Relaxed structures: amorphous SiO2/HfO2 with an oxide layer of 75% Ra and 25% Zr

Each slab has the added oxide between SiO2 below and HfO2 above. Learned potentials melted, quenched and relaxed it. DFT then relaxed only its middle, for up to 12 steps.

A slab (Hf24O106Ra6Si24Zr2), relaxed in r2SCAN:
162
Lattice="10.5 0 0 0 10.5 0 0 0 30" pbc="T T F"
O 1.223 1.496 5.402
O 0.797 4.043 5.395
O 8.543 4.627 5.371
O 10.306 6.548 5.393
O 5.775 4.204 5.632
O 3.434 2.932 5.686
O 0.224 9.252 5.731
Si 10.056 5 5.875
Si 1.808 2.898 6.011
Si 1.114 0.074 6.183
Si 7.151 4.893 6.195
O 6.842 6.506 6.227
O 2.092 7.518 6.223
O 2.669 10.062 6.237
Si 0.482 7.724 6.275
O 4.549 8.046 6.533
Si 4.738 3.371 6.589
Si 3.081 8.616 6.871
Si 5.918 7.465 7.164
O 5.706 2.26 7.359
O 10.038 4.964 7.506
O 0.391 0.531 7.551
O 1.788 3.089 7.648
O 7.397 4.171 7.642
O 6.677 8.809 7.646
O 8.363 1.619 7.736
O 4.088 4.281 7.785
O 0.072 7.45 7.85
Si 7.131 2.637 8.126
Si 9.507 0.617 8.359
O 2.691 8.867 8.436
Si 2.647 4.184 8.521
O 1.87 5.605 8.51
Si 0.286 5.98 8.531
O 5.611 6.534 8.456
O 8.942 9.605 8.463
Si 7.537 9.067 8.991
O 7.76 7.518 9.54
O 9.934 1.348 9.749
O 7.144 2.703 9.75
Si 6.429 6.633 9.867
O 2.504 3.477 9.955
O 10.218 5.941 9.986
Si 2.798 8.905 10.093
O 6.79 9.897 10.149
O 6.565 5.158 10.432
O 4.236 9.546 10.438
O 4.912 3.074 10.808
O 2.592 7.394 10.795
Si 6.428 3.617 10.906
O 1.854 10.023 10.88
O 5.671 7.549 10.992
Si 5.644 9.184 11.12
Si 9.817 2.055 11.186
O 9.973 3.676 11.234
Si 3.408 3.27 11.258
Si 10.107 5.279 11.434
O 8.51 1.497 11.924
O 2.992 1.882 12.037
O 3.3 4.765 11.953
O 8.773 5.934 12.018
Si 2.538 6.234 11.985
Si 1.87 0.63 12.114
O 0.503 1.489 12.135
O 0.958 5.814 12.246
O 8.381 8.58 12.258
O 6.864 3.515 12.432
O 5.868 9.792 12.578
Si 8.242 7.152 12.934
Zr 7.893 10.456 12.954
O 3.244 6.884 13.306
O 6.78 6.886 13.527
O 1.905 10.441 13.578
O 6.938 1.217 14.244
O 9.11 4.307 14.162
O 9.265 7.032 14.262
O 9.391 10.081 14.264
Zr 7.377 3.192 14.35
Hf 5.001 6.608 14.377
Ra 4.422 0.436 14.889
O 5.838 4.704 14.871
Ra 1.31 8.06 14.933
Si 9.293 5.595 15.077
Hf 0.228 0.836 15.153
O 5.151 8.313 15.371
O 9.262 2.067 15.634
O 1.982 1.575 15.874
O 0.121 5.73 16.022
O 4.082 6.103 16.143
O 8.147 5.626 16.223
O 6.892 2.999 16.414
Ra 7.917 8.779 16.485
Ra 2.282 4.05 16.654
O 0.35 10.256 16.747
Hf 6.057 4.9 16.943
O 2.779 9.026 17.003
Hf 4.398 7.861 17.36
Hf 8.476 2.321 17.453
O 4.058 1.182 17.578
O 6.213 6.761 17.624
Hf 2.163 0.517 17.75
O 10.081 3.47 17.834
Hf 9.526 5.493 17.895
O 8.1 0.446 18.038
O 5.498 9.378 18.121
O 4.592 4.305 18.219
O 7.691 4.396 18.39
O 9.279 7.342 18.44
O 0.886 5.332 18.741
O 1.565 2.135 18.833
O 3.749 6.952 19.13
Hf 4.846 0.393 19.25
O 2.993 10.278 19.585
O 6.421 2.029 19.695
O 9.084 2.234 19.833
Hf 0.609 3.58 19.784
Ra 1.053 7.905 19.817
Hf 4.124 5.203 19.892
Ra 7.137 7.532 20.04
Hf 8.022 0.51 20.052
Hf 7.571 3.612 20.217
O 9.385 4.667 20.542
O 2.439 4.421 20.582
O 6.012 4.898 20.622
O 9.38 9.746 20.61
O 6.238 10.028 20.585
O 0.737 0.93 22.244
O 4.244 0.927 22.238
O 7.749 0.927 22.239
O 4.253 6.181 22.244
O 7.748 6.18 22.248
O 0.747 6.182 22.253
O 0.745 3.656 22.442
O 4.248 3.653 22.429
O 7.747 3.652 22.438
O 0.743 8.902 22.445
O 4.244 8.901 22.438
O 7.747 8.899 22.44
Hf 2.498 4.772 22.728
Hf 5.998 4.771 22.726
Hf 9.495 4.772 22.734
Hf 2.494 10.019 22.727
Hf 5.996 10.015 22.721
Hf 9.493 10.019 22.728
Hf 0.743 2.184 23.828
Hf 4.246 2.184 23.82
Hf 7.744 2.179 23.825
Hf 0.745 7.435 23.838
Hf 4.246 7.433 23.831
Hf 7.745 7.432 23.834
O 2.493 0.892 24.195
O 5.996 0.888 24.19
O 9.491 0.889 24.201
O 2.504 6.14 24.203
O 5.997 6.137 24.204
O 9.494 6.139 24.21
O 2.499 3.332 24.25
O 5.992 3.329 24.251
O 9.493 3.331 24.258
O 2.495 8.583 24.258
O 5.995 8.581 24.254
O 9.493 8.583 24.262

A slab (Hf24O106Ra6Si24Zr2), relaxed in r2SCAN:
162
Lattice="10.5 0 0 0 10.5 0 0 0 30" pbc="T T F"
O 4.267 8.167 5.216
O 4.216 2.88 5.344
O 5.078 5.465 5.27
O 3.462 0.288 5.459
O 1.594 2.156 5.738
O 9.48 2.924 5.656
O 6.843 3.628 5.708
Si 5.203 6.975 5.895
O 1.657 8.867 5.855
Si 3.172 1.799 6.015
Si 5.261 3.991 5.97
O 6.788 7.422 5.998
Si 3.259 9.254 5.966
O 10.28 0.239 6.091
O 8.656 5.58 6.179
O 9.494 8.159 6.227
Si 0.085 1.847 6.287
Si 8.335 3.964 6.283
Si 0.212 9.227 6.579
Si 8.275 7.118 6.659
O 4.516 6.729 7.335
O 3.715 9.208 7.537
O 3.427 1.845 7.626
O 4.916 3.97 7.582
O 0.013 2.103 7.889
O 8.313 3.641 7.864
O 0.502 9.185 8.197
O 8.092 7.309 8.28
Si 3.869 7.798 8.335
Si 4.4 2.756 8.555
Si 9.313 2.744 8.757
O 2.362 7.375 8.762
O 5.733 1.923 8.95
O 1.747 0.851 9.406
O 8.263 1.658 9.41
O 6.657 10.017 9.417
O 4.985 7.969 9.543
Si 0.708 10.09 9.599
Si 6.81 1.082 9.738
O 3.383 3.086 9.77
Si 8.754 7.019 9.773
O 10.375 7.23 9.863
O 9.969 3.465 10.019
Si 1.462 7.545 10.141
Si 6.265 8.684 10.261
Si 2.577 1.783 10.4
O 9.909 10.41 10.405
O 8.654 5.587 10.527
O 1.619 9.09 10.532
O 7.661 7.905 10.588
O 3.811 0.945 11.06
O 6.446 1.314 11.335
Si 9.409 4.353 11.273
O 1.984 6.766 11.476
O 1.587 2.292 11.555
O 5.834 9.104 11.749
Si 4.976 1.459 12.056
O 0.339 4.602 12.124
O 8.456 3.672 12.339
Ra 8.983 1.022 12.437
O 4.826 3.017 12.445
O 4.149 5.798 12.532
Si 1.229 3.32 12.747
O 3.521 8.483 12.747
Si 2.974 6.936 12.771
Si 4.907 9.261 13.041
Si 4.151 4.299 13.207
O 4.881 0.4 13.305
O 2.593 3.913 13.385
O 0.337 2.575 13.833
O 2.305 6.766 14.245
O 5.543 8.561 14.342
O 8.061 9.626 14.351
O 5.002 4.476 14.554
Ra 9.613 4.659 14.738
Ra 0.005 8.842 14.745
Si 6.904 8.945 15.237
Zr 5.982 5.783 15.729
O 7.256 7.382 15.681
O 1.854 4.592 16.141
O 0.262 6.754 16.242
O 7.3 4.565 16.299
O 1.828 1.174 16.357
Hf 2.176 6.613 16.355
O 2.384 8.687 16.485
O 6.402 9.849 16.459
Ra 6.437 1.974 16.768
O 4.489 6.002 17.048
Zr 1.909 2.968 17.139
O 10.079 9.64 17.356
Hf 1.476 10.104 17.546
O 4.038 2.91 17.635
O 10.37 2.925 17.662
Ra 4.736 8.824 18.163
Ra 9.355 5.568 18.253
O 2.532 6.565 18.615
O 7.8 3.373 18.927
O 2.885 0.428 18.969
Hf 4.055 5.311 19.005
O 8.325 7.729 19.147
O 1.279 8.727 19.09
O 8.257 0.319 19.183
Hf 9.413 2.092 19.209
O 2.358 3.758 19.155
O 0.331 0.625 19.438
Hf 9.634 9.261 19.417
O 5.633 1.141 19.532
Hf 3.937 2.12 19.498
O 5.594 6.421 19.602
O 5.037 3.783 20.15
O 10.3 3.142 20.55
O 0.404 5.88 20.521
O 5.834 9.029 20.519
Hf 1.73 7.402 20.598
Hf 6.929 0.18 20.734
Hf 6.966 3.796 20.686
Hf 7.031 7.426 20.659
Hf 1.745 10.497 20.753
Hf 1.394 4.196 20.855
O 7.892 5.517 21.106
O 3.003 5.658 21.098
O 2.757 1.971 21.19
O 7.912 2.057 21.214
O 0.324 9.021 21.174
O 3.011 8.993 21.199
O 8.265 9.142 21.234
O 1.736 0.32 22.849
O 6.985 0.317 22.849
O 1.735 7.319 22.848
O 6.986 7.315 22.848
O 1.735 3.818 22.851
O 6.983 3.819 22.851
O 4.263 0.319 23.05
O 9.515 0.316 23.049
O 4.263 3.822 23.049
O 9.513 3.813 23.05
O 4.264 7.32 23.047
O 9.514 7.317 23.047
Hf 3.153 2.07 23.334
Hf 8.402 2.065 23.335
Hf 3.152 5.571 23.334
Hf 8.403 5.566 23.333
Hf 3.153 9.068 23.334
Hf 8.403 9.067 23.334
Hf 0.491 0.315 24.436
Hf 5.738 0.318 24.436
Hf 0.489 3.814 24.436
Hf 5.738 3.819 24.437
Hf 0.488 7.315 24.435
Hf 5.74 7.317 24.435
O 1.786 2.066 24.807
O 7.033 2.067 24.805
O 1.787 5.569 24.807
O 7.037 5.57 24.808
O 1.786 9.067 24.807
O 7.035 9.07 24.805
O 4.593 2.071 24.862
O 9.845 2.064 24.861
O 4.596 5.571 24.861
O 9.846 5.565 24.858
O 4.595 9.068 24.86
O 9.845 9.065 24.86

A slab (Hf24O106Ra6Si24Zr2), relaxed in r2SCAN:
162
Lattice="10.5 0 0 0 10.5 0 0 0 30" pbc="T T F"
O 6.141 0.869 5.215
O 4.824 8.987 5.336
O 6.362 3.542 5.442
O 5.346 5.989 5.394
O 8.602 1.873 5.502
O 3.577 0.885 5.836
Si 7.016 2.098 5.842
Si 4.957 0.007 5.943
O 0.947 1.643 5.976
O 10.083 3.88 5.965
O 9.335 6.486 6.026
Si 5.143 7.518 6.003
O 1.465 5.712 6.07
Si 9.977 2.309 6.311
Si 5.979 4.816 6.372
Si 10.425 5.354 6.522
O 6.708 7.78 6.484
O 1.809 9.721 6.628
Si 2.174 0.802 6.656
Si 7.979 6.825 6.902
O 3.753 7.246 6.867
O 7.331 5.355 7.091
Si 2.366 6.455 7.221
O 6.782 2.084 7.455
O 5.356 10.391 7.541
O 5.014 4.557 7.652
O 1.222 7.476 7.766
O 9.706 1.882 7.858
Si 1.21 9.049 7.976
O 10.347 5.186 8.137
O 8.545 7.534 8.222
Si 6.513 0.741 8.312
O 2.41 1.189 8.252
O 2.702 5.34 8.348
O 10.334 9.829 8.251
O 7.905 10.429 8.331
Si 9.359 0.531 8.692
Si 4.13 4.897 8.969
O 2.185 9.319 9.254
Si 2.501 0.352 9.651
Si 10.058 5.293 9.697
O 6.224 1.168 9.812
Si 8.387 7.594 9.828
O 4.638 6.134 9.921
O 3.975 3.639 10.026
O 8.675 6.021 10.171
O 0.829 6.15 10.235
O 6.874 8.114 10.184
O 9.379 0.924 10.263
O 3.885 0.367 10.447
O 10.001 3.878 10.477
O 1.429 0.932 10.679
O 9.402 8.483 10.714
Si 5.295 0.786 11.05
Si 0.016 0.929 11.414
Si 4.404 6.28 11.533
Si 4.168 3.431 11.663
Si 6.495 8.503 11.715
Si 1.236 6.297 11.773
O 5.226 2.162 11.926
O 2.838 6.552 11.92
O 5.937 10.053 11.901
Si 10.091 3.817 12.11
O 4.853 4.841 12.182
O 5.288 7.491 12.159
O 10.473 2.236 12.387
O 10.224 10.162 12.4
O 2.887 3.109 12.53
O 0.816 4.881 12.507
O 0.341 7.434 12.483
Si 9.539 8.573 12.455
O 7.818 8.341 12.617
O 8.846 4.189 13.011
O 2.077 0.443 13.796
Ra 7.337 2.419 14.166
O 9.629 8.654 14.154
Zr 2.297 2.365 14.372
Hf 0.383 10.226 14.634
Ra 10.13 5.919 14.909
O 9.447 1.048 15.043
O 3.993 2.405 15.276
O 1.008 3.571 15.438
Ra 4.195 10.297 15.864
O 0.931 9.007 16.127
O 1.378 1.102 16.166
O 8.559 3.499 16.162
Hf 10.215 2.333 16.532
Ra 8.332 8.864 17.095
O 9.085 6.173 17.202
O 6.267 0.402 17.343
Ra 3.948 4.319 17.459
O 9.749 0.564 17.767
Hf 1.154 10.127 17.799
Zr 8.39 4.565 17.948
O 6.394 5.221 18.074
O 3.087 10.43 18.119
O 10.103 3.227 18.376
O 0.771 8.61 19.027
Hf 6.221 1.045 19.158
O 7.687 2.55 19.25
O 4.543 2.343 19.265
O 1.129 1.095 19.439
O 4.719 7.377 19.38
O 7.778 7.825 19.4
Hf 9.574 1.301 19.736
Hf 6.406 6.398 19.74
O 7.82 0.028 19.869
O 3.263 4.68 19.898
Hf 3.072 0.919 19.955
O 8.401 5.119 19.995
O 4.953 10.295 20.179
Ra 0.766 4.883 20.716
Hf 4.284 8.523 20.948
Hf 4.397 3.583 21.006
Hf 0.923 8.768 20.997
Hf 8.183 8.872 21.021
O 9.909 10.151 21.014
Hf 7.679 3.58 21.059
O 6.01 4.892 21.061
O 2.629 9.88 21.097
O 9.47 2.544 21.36
O 2.863 2.292 21.468
O 6.128 2.288 21.466
O 2.546 7.422 21.478
O 9.735 7.575 21.488
O 6.23 7.802 21.497
O 0.901 3.553 23.148
O 4.395 3.556 23.146
O 7.903 3.553 23.145
O 0.9 8.802 23.143
O 4.395 8.805 23.143
O 7.903 8.803 23.14
O 0.904 1.026 23.338
O 4.403 1.03 23.337
O 7.904 1.028 23.339
O 0.906 6.275 23.339
O 4.403 6.279 23.338
O 7.905 6.277 23.332
Hf 2.653 2.147 23.631
Hf 6.154 2.145 23.629
Hf 9.655 2.144 23.63
Hf 2.653 7.396 23.629
Hf 6.155 7.395 23.624
Hf 9.656 7.394 23.626
Hf 0.904 4.809 24.732
Hf 4.403 4.812 24.729
Hf 7.905 4.811 24.726
Hf 0.903 10.058 24.728
Hf 4.403 10.061 24.727
Hf 7.904 10.057 24.726
O 2.652 3.52 25.102
O 6.153 3.52 25.097
O 9.654 3.517 25.101
O 2.651 8.769 25.099
O 6.154 8.769 25.092
O 9.653 8.766 25.095
O 2.655 0.711 25.157
O 6.154 0.709 25.156
O 9.655 0.707 25.157
O 2.656 5.962 25.159
O 6.157 5.96 25.153
O 9.653 5.96 25.155

A slab (Hf24O106Ra6Si24Zr2), relaxed in r2SCAN:
162
Lattice="10.5 0 0 0 10.5 0 0 0 30" pbc="T T F"
O 1.266 4.502 5.314
O 0.423 7.21 5.423
O 9.204 5.132 5.491
O 2.024 1.841 5.64
O 6.231 4.824 5.679
O 7.524 7.031 5.748
O 1.295 9.807 5.707
O 6.347 9.361 5.829
Si 0.225 5.643 5.879
O 9.134 9.117 5.862
O 3.734 3.728 6.023
Si 2.143 3.384 6.143
Si 7.704 5.474 6.086
Si 0.193 8.676 6.148
O 3.873 10.435 6.231
Si 7.675 8.526 6.309
Si 2.305 0.413 6.373
Si 4.957 4.532 6.708
Si 5.14 9.681 6.904
O 4.251 5.845 7.346
O 0.579 5.734 7.473
O 7.866 5.01 7.634
O 4.654 8.32 7.644
O 1.551 3.405 7.685
O 0.396 8.59 7.739
O 5.615 3.677 7.925
O 7.579 8.41 7.935
O 2.048 0.667 7.957
O 5.914 10.472 8.106
O 7.849 2.363 8.374
Si 4.088 7.032 8.434
O 10.225 1.129 8.503
Si 7.139 3.821 8.454
Si 1.022 4.642 8.597
O 2.556 7.418 8.784
Si 7.001 9.549 8.929
Si 1.189 8.236 9.087
Si 1.129 0.686 9.255
Si 8.837 1.382 9.265
O 8.17 10.444 9.448
O 10.159 4.452 9.576
O 2.111 5.066 9.722
O 4.875 6.628 9.776
O 1.187 9.666 9.85
O 6.973 4.029 10.043
O 0.663 7.219 10.245
O 6.209 8.903 10.155
O 3.754 0.425 10.52
O 1.217 1.73 10.516
O 9.21 1.61 10.83
Si 1.721 6.148 10.907
Si 9.796 4.802 11.133
Si 4.715 6.554 11.378
Si 6.973 4.481 11.57
O 8.354 5.443 11.557
Si 0.096 1.942 11.701
O 3.106 6.49 11.677
Si 6.283 9.029 11.741
O 5.6 5.304 11.91
O 0.62 5.452 11.903
Si 3.95 0.482 12.036
O 9.81 3.461 12.034
O 7.872 9.079 12.065
O 5.396 7.755 12.243
O 5.545 10.296 12.464
O 10.422 10.372 12.507
O 6.986 3.394 12.76
O 4.359 1.78 12.977
Si 8.845 10.024 12.973
O 2.728 10.26 12.954
O 0.956 2.18 13.072
O 1.03 8.111 13.193
O 8.136 0.904 13.289
Si 1.264 9.711 13.372
Hf 6.28 1.637 13.656
Zr 0.133 3.957 14.02
O 8.965 9.084 14.309
O 9.739 5.802 14.596
O 1.829 4.435 14.867
Zr 0.041 7.62 14.873
O 1.044 9.898 14.979
Ra 6.77 5.223 15.075
Ra 2.802 1.843 15.201
O 5.781 2.642 15.295
O 9.974 2.688 15.305
O 6.542 0.236 15.408
Hf 8.063 9.535 16.116
O 4.324 5.375 16.237
O 1.523 7.283 16.227
O 7.166 7.881 16.359
O 9.842 8.616 16.638
Hf 1.869 5.269 16.682
Hf 6.457 1.726 17.015
Ra 4.615 8.319 16.95
O 2.913 10.301 16.974
O 7.821 3.326 17.144
Hf 1.178 9.557 17.232
Hf 9.708 2.802 17.282
O 0.085 4.624 17.331
O 8.291 0.689 17.477
O 2.681 3.661 17.609
O 0.363 0.825 17.764
Hf 4.436 4.692 18.018
O 5.728 0.187 18.196
O 5.297 2.895 18.221
Ra 8.858 6.56 18.343
O 2.91 6.19 18.375
O 6.052 5.802 18.551
O 1.698 8.75 19.142
O 9.527 2.56 19.306
O 9.498 9.009 19.34
Hf 9.353 0.599 19.398
Ra 2.581 1.702 19.499
O 6.962 8.355 19.515
O 4.45 8.345 19.989
Hf 5.884 10.007 20.04
Hf 2.806 7.147 20.077
Ra 7.123 3.292 20.253
Hf 6.041 6.824 20.267
O 7.676 0.549 20.577
O 0.498 0.303 20.666
O 4.246 5.793 20.697
O 0.875 6.798 20.701
Hf 0.245 8.744 20.705
O 4.46 0.643 20.8
O 7.712 5.874 20.766
O 2.539 4.378 22.37
O 6.043 4.37 22.373
O 9.539 4.373 22.37
O 2.534 9.624 22.369
O 6.04 9.621 22.375
O 9.531 9.624 22.373
O 2.539 1.649 22.571
O 6.04 1.645 22.578
O 9.537 1.649 22.574
O 2.537 6.901 22.555
O 6.036 6.895 22.563
O 9.534 6.898 22.559
Hf 0.786 5.783 22.848
Hf 0.786 0.534 22.859
Hf 4.287 0.534 22.865
Hf 7.788 0.531 22.866
Hf 4.285 5.781 22.853
Hf 7.787 5.779 22.853
Hf 2.536 8.365 23.949
Hf 2.54 3.12 23.956
Hf 6.041 3.116 23.96
Hf 9.541 3.119 23.958
Hf 6.037 8.362 23.953
Hf 9.536 8.363 23.952
O 0.788 4.409 24.321
O 4.287 4.408 24.325
O 7.791 4.407 24.328
O 0.782 9.654 24.324
O 4.282 9.652 24.327
O 7.785 9.651 24.333
O 0.79 1.968 24.387
O 4.289 1.968 24.392
O 7.791 1.966 24.394
O 0.787 7.213 24.375
O 4.284 7.213 24.379
O 7.786 7.211 24.38

A slab (Hf24O106Ra6Si24Zr2), relaxed in r2SCAN:
162
Lattice="10.5 0 0 0 10.5 0 0 0 30" pbc="T T F"
O 4.432 2.27 5.278
O 1.666 3.479 5.395
O 6.175 0.134 5.564
O 9.395 3.806 5.622
O 7.003 2.709 5.696
O 8.606 9.774 5.947
Si 5.783 1.675 6.005
Si 3.135 2.977 6.011
O 7.207 5.324 6.238
O 6.801 7.912 6.22
Si 0.353 3.848 6.346
Si 7.929 3.869 6.349
O 0.163 8.031 6.27
Si 7.053 9.508 6.39
O 0.58 0.2 6.504
O 3.737 4.37 6.576
O 2.503 6.864 6.723
Si 10.016 9.482 6.687
O 2.725 1.775 7.017
O 0.433 5.36 6.963
Si 6.63 6.561 7.125
Si 0.928 6.899 7.176
Si 3.577 5.791 7.322
O 5.041 6.431 7.414
Si 1.262 1.297 7.506
O 0.365 2.667 7.493
O 5.627 1.62 7.64
O 8.175 3.65 7.935
O 6.676 9.743 7.963
O 9.646 9.429 8.255
O 7.392 6.573 8.57
Si 6.426 0.661 8.697
O 0.65 7.372 8.731
O 2.892 5.455 8.754
O 1.536 0.612 8.935
O 7.923 1.244 8.96
Si 8.19 2.819 9.316
Si 10.211 8.497 9.467
O 5.54 0.33 9.972
O 9.636 2.872 10.033
Si 8.185 6.396 9.969
O 9.435 5.363 10.081
O 6.926 3.354 10.267
Si 2.927 5.163 10.322
O 8.935 7.826 10.253
Si 1.516 0.218 10.513
O 0.613 9.326 10.528
O 4.446 4.496 10.556
O 1.499 4.386 10.66
Si 10.304 4.156 10.82
O 6.94 5.877 10.922
O 3.107 10.489 10.891
Si 6.046 4.501 11.033
Si 4.659 10.14 11.117
O 4.713 8.518 11.218
O 2.931 6.485 11.278
O 1.013 1.248 11.59
Si 3.81 7.543 12.152
O 9.972 4.023 12.359
O 5.216 0.345 12.46
O 5.854 4.25 12.645
O 4.863 6.721 13.085
O 2.791 8.376 13.077
Ra 3.072 1.897 13.326
Ra 9.649 1.076 13.439
Si 5.011 5.223 13.71
Si 6.201 0.394 13.815
O 7.284 9.742 13.791
O 6.91 1.889 13.886
O 3.628 4.569 14.144
Ra 0.913 5.13 14.078
Si 2.29 8.794 14.599
O 1.897 10.353 14.645
O 1.067 2.395 14.915
O 6.083 5.311 14.936
O 0.929 7.897 14.897
O 5.07 0.329 14.985
Zr 6.982 3.455 15.163
O 3.47 8.253 15.604
Ra 6.345 8.104 15.668
O 8.735 3.622 15.932
O 9.773 0.519 16.271
Hf 1.305 1.116 16.431
O 10.34 5.919 16.422
O 5.808 2.898 16.557
O 7.091 0.17 16.655
O 3.262 1.609 16.67
Zr 0.234 7.904 16.806
Hf 5.132 1.008 16.959
Ra 3.422 4.384 17.147
O 1.515 9.431 17.105
O 8.872 8.738 17.188
Si 8.586 10.396 17.155
O 0.739 2.871 17.512
Hf 9.78 4.394 17.49
Hf 3.238 8.399 17.667
O 4.761 9.726 17.922
O 4.481 6.836 18.033
O 1.693 7.013 18.021
O 8.373 5.381 18.498
O 8.578 0.392 18.713
O 1.349 0.846 18.828
O 0.846 4.777 18.979
O 5.046 1.513 19.067
O 5.014 4.536 19.325
Hf 1.019 2.695 19.526
O 9.431 3.102 19.672
O 3.031 8.871 19.677
O 0.395 8.33 19.91
Hf 1.204 6.452 19.988
Hf 4.874 6.482 19.961
O 2.834 3.143 20.101
O 5.671 8.312 20.088
Ra 8.256 8.298 20.137
Hf 4.792 10.089 20.057
Hf 8.295 1.462 20.321
Hf 8.216 4.69 20.339
Hf 1.427 10.002 20.292
Hf 4.801 2.974 20.415
O 6.982 3.051 20.542
O 3.045 6.178 20.788
O 6.624 0.401 20.867
O 3.165 0.535 20.932
O 10.178 0.763 20.89
O 9.899 5.901 20.873
O 6.7 5.95 20.856
O 1.343 4.478 22.494
O 4.841 4.481 22.492
O 8.351 4.48 22.494
O 1.344 9.729 22.493
O 4.845 9.732 22.493
O 8.351 9.728 22.494
O 1.343 1.757 22.689
O 4.84 1.759 22.686
O 8.341 1.757 22.691
O 1.34 7.006 22.693
O 4.839 7.008 22.689
O 8.337 7.006 22.692
Hf 3.091 0.645 22.977
Hf 6.59 0.647 22.978
Hf 10.092 0.643 22.977
Hf 3.089 5.896 22.979
Hf 6.588 5.895 22.98
Hf 10.089 5.894 22.98
Hf 1.343 3.23 24.078
Hf 4.84 3.231 24.077
Hf 8.344 3.23 24.078
Hf 1.341 8.481 24.079
Hf 4.84 8.481 24.078
Hf 8.341 8.48 24.079
O 6.592 4.524 24.449
O 3.09 9.776 24.449
O 6.592 9.775 24.448
O 3.093 2.084 24.503
O 6.589 2.085 24.502
O 10.092 2.084 24.501
O 3.09 4.526 24.451
O 10.093 4.525 24.453
O 3.091 7.336 24.504
O 6.586 7.334 24.506
O 10.088 7.334 24.503
O 10.092 9.774 24.451

A slab (Hf24O106Ra6Si24Zr2), relaxed in r2SCAN:
162
Lattice="10.5 0 0 0 10.5 0 0 0 30" pbc="T T F"
O 7.487 4.775 5.311
O 4.785 4.361 5.42
O 6.222 2.207 5.583
O 9.976 4.324 5.744
O 2.153 3.563 5.78
O 9.567 6.902 5.776
Si 6.265 3.812 5.869
O 1.538 8.068 5.996
O 0.274 1.742 6.07
Si 8.825 5.439 6.074
O 6.051 10.086 6.143
O 8.296 1.01 6.236
O 9.984 9.557 6.165
Si 0.625 3.317 6.314
Si 3.409 4.463 6.303
O 2.889 5.972 6.325
O 4.306 8.141 6.4
Si 10.488 8.053 6.514
Si 6.728 1.001 6.567
Si 9.77 0.587 6.657
Si 2.859 7.511 6.764
Si 5.507 8.925 7.146
O 6.395 3.799 7.489
O 8.242 5.737 7.56
O 6.797 7.999 7.584
O 3.838 4.085 7.837
O 0.604 3.731 7.868
O 6.477 1.127 8.195
O 0.049 7.833 8.166
O 9.853 0.628 8.264
O 2.609 7.785 8.348
Si 7.15 6.618 8.377
Si 5.287 4.387 8.499
O 4.895 9.647 8.464
O 5.663 5.964 8.565
O 1.508 5.725 8.891
O 4.024 1.645 9.021
Si 5.223 0.589 9.069
Si 1.253 7.27 9.137
Si 1.087 4.265 9.286
Si 9.545 0.429 9.836
O 7.841 6.967 9.779
O 2.384 3.589 9.921
O 5.509 3.853 10.015
O 1.719 1.123 10.066
O 8.127 10.151 10.089
Si 2.979 2.128 10.173
O 10.4 4.27 10.376
O 5.649 0.374 10.607
O 9.405 1.865 10.58
O 0.857 7.247 10.73
O 0.04 9.958 10.701
O 2.762 9.317 10.987
O 7.97 4.069 11.089
Si 1.599 10.357 11.095
Si 9.422 3.334 11.238
Si 7 10.298 11.226
Si 6.364 4.176 11.355
O 3.6 2.097 11.632
Zr 7.565 7.065 11.649
O 6.148 5.689 11.929
O 6.749 8.852 11.949
Si 0.479 6.979 12.317
O 7.471 0.868 12.362
O 5.978 3.134 12.495
O 9.333 7.183 12.471
O 1.517 0.447 12.655
O 9.85 3.297 12.815
O 0.735 5.488 12.947
Ra 3.81 8.456 13.118
Si 6.389 1.761 13.225
O 1.2 8.021 13.264
Zr 2.874 1.67 13.444
O 5.039 0.848 13.45
O 1.855 3.301 13.787
Si 0.457 4.102 13.775
Ra 9.665 9.877 13.807
O 6.886 2.033 14.692
O 3.25 0.806 15.188
O 10.475 4.245 15.331
O 7.056 9.957 15.413
Hf 5.373 0.575 15.539
O 0.774 9.597 15.779
O 4.443 9.248 15.877
O 6.646 7.374 16.061
Ra 7.095 4.073 16.53
Si 7.313 8.79 16.527
O 8.934 8.849 16.632
O 1.107 1.554 16.731
Ra 0.424 6.913 16.735
Hf 2.537 9.963 16.683
O 5.264 2.046 16.799
Hf 0.264 3.219 17.248
Hf 10.068 0.141 17.276
O 9.131 2.025 17.28
O 2.898 7.927 17.316
Hf 4.93 7.613 17.379
O 5.266 5.706 17.773
O 6.371 9.074 17.889
O 3.374 0.485 18.196
O 1.694 4.383 18.188
O 9.287 4.765 18.199
O 1.16 9.911 18.33
Hf 4.724 1.986 18.73
O 9.028 10.316 18.879
O 5.884 3.58 19.052
O 5.937 0.733 19.416
O 10.297 7.375 19.379
O 0.736 2.196 19.514
O 4.944 7.55 19.472
Hf 2.003 0.545 19.85
Hf 5.56 5.408 19.782
Hf 9.122 5.783 19.894
O 7.823 7.395 19.888
Ra 8.233 2.126 20.069
O 3.248 2.242 20.101
Hf 1.929 3.78 20.075
Hf 5.702 9.369 20.109
Ra 2.3 7.467 20.15
Hf 9.172 8.903 20.214
O 3.737 5.006 20.574
O 0.365 4.96 20.736
O 7.389 4.955 20.683
O 3.774 9.953 20.678
O 0.469 9.985 20.796
O 7.46 9.921 20.857
O 2.114 3.487 22.383
O 5.616 3.484 22.381
O 9.111 3.486 22.38
O 2.118 8.737 22.387
O 5.612 8.735 22.381
O 9.113 8.735 22.383
O 2.114 0.764 22.579
O 5.612 0.763 22.58
O 9.113 0.761 22.577
O 2.114 6.015 22.577
O 5.614 6.012 22.575
O 9.114 6.014 22.578
Hf 0.363 4.902 22.865
Hf 3.863 4.9 22.863
Hf 7.363 4.9 22.864
Hf 3.862 10.149 22.869
Hf 0.363 10.151 22.868
Hf 7.361 10.15 22.865
Hf 2.113 2.237 23.967
Hf 5.613 2.237 23.968
Hf 9.112 2.238 23.965
Hf 2.115 7.486 23.969
Hf 5.614 7.487 23.965
Hf 9.114 7.487 23.968
O 0.36 3.534 24.338
O 3.864 3.532 24.339
O 7.363 3.534 24.341
O 0.362 8.783 24.343
O 3.867 8.782 24.345
O 7.361 8.783 24.34
O 0.362 1.092 24.392
O 3.861 1.091 24.394
O 7.363 1.092 24.39
O 0.364 6.341 24.392
O 3.865 6.339 24.39
O 7.364 6.341 24.389
